Relaxed structures from a DFT study of the gas-phase protolysis NbF5 + HCl → NbClF4 + HF

They can include metastable forms and fragments. Learned potentials proposed many of the starting structures.

The products' complex (1 Cl, 5 F, 1 H and 1 Nb atoms, singlet), relaxed in ωB97X-D3(BJ):
8
pbc="F F F"
Nb -0.034 0.427 -0.457
F -0.215 1.542 1.018
F -0.612 -1.192 1.208
F 0.448 1.654 -1.709
F 0.03 -1.117 -1.489
F -1.874 0.366 -0.574
Cl 2.032 -0.234 0.444
H 0.225 -1.445 1.559
